Relaxed crystal structures

AgF (Pm-3m), relaxed in r2SCAN:
{"group": "Pm-3m", "cell": {"a": 2.976}, "sites": [["Ag", "1a", 0, 0, 0], ["F", "1b", 0.5, 0.5, 0.5]]}

AgAuF2 (I-42d), relaxed in r2SCAN:
{"group": "I-42d", "cell": {"a": 6.383, "c": 5.798}, "sites": [["Ag", "4a", 0, 0, 0], ["Au", "4b", 0, 0, 0.5], ["F", "8d", 0.2488, 0.25, 0.125]]}

AgF (I-4m2), relaxed in r2SCAN:
{"group": "I-4m2", "cell": {"a": 4.446, "c": 2.977}, "sites": [["Ag", "2a", 0, 0, 0], ["F", "2c", 0, 0.5, 0.25]]}

NaPtAg (F-43m), relaxed in r2SCAN:
{"group": "F-43m", "cell": {"a": 6.373}, "sites": [["Na", "4b", 0.5, 0.5, 0.5], ["Ag", "4a", 0, 0, 0], ["Pt", "4c", 0.25, 0.25, 0.25]]}

LiPtAg (F-43m), relaxed in r2SCAN:
{"group": "F-43m", "cell": {"a": 6.115}, "sites": [["Li", "4b", 0.5, 0.5, 0.5], ["Ag", "4a", 0, 0, 0], ["Pt", "4c", 0.25, 0.25, 0.25]]}

KPtAg (P4/mmm), relaxed in r2SCAN:
{"group": "P4/mmm", "cell": {"a": 4.481, "c": 5.105}, "sites": [["Pt", "1a", 0, 0, 0], ["Ag", "1b", 0, 0, 0.5], ["K", "1c", 0.5, 0.5, 0]]}

AgPbF (F-43m), relaxed in r2SCAN:
{"group": "F-43m", "cell": {"a": 6.275}, "sites": [["Ag", "4a", 0, 0, 0], ["Pb", "4b", 0.5, 0.5, 0.5], ["F", "4c", 0.25, 0.25, 0.25]]}

AgF (F-43m), relaxed in r2SCAN:
{"group": "F-43m", "cell": {"a": 5.35}, "sites": [["Ag", "4a", 0, 0, 0], ["F", "4c", 0.25, 0.25, 0.25]]}

NaPdAg (F-43m), relaxed in r2SCAN:
{"group": "F-43m", "cell": {"a": 6.358}, "sites": [["Na", "4b", 0.5, 0.5, 0.5], ["Ag", "4a", 0, 0, 0], ["Pd", "4c", 0.25, 0.25, 0.25]]}

NaPdAg (Imma), relaxed in r2SCAN:
{"group": "Imma", "cell": {"a": 5.459, "b": 5.489, "c": 7.678}, "sites": [["Ag", "4a", 0, 0, 0], ["Pd", "4c", 0.25, 0.25, 0.25], ["Na", "4e", 0, 0.25, 0.6189]]}
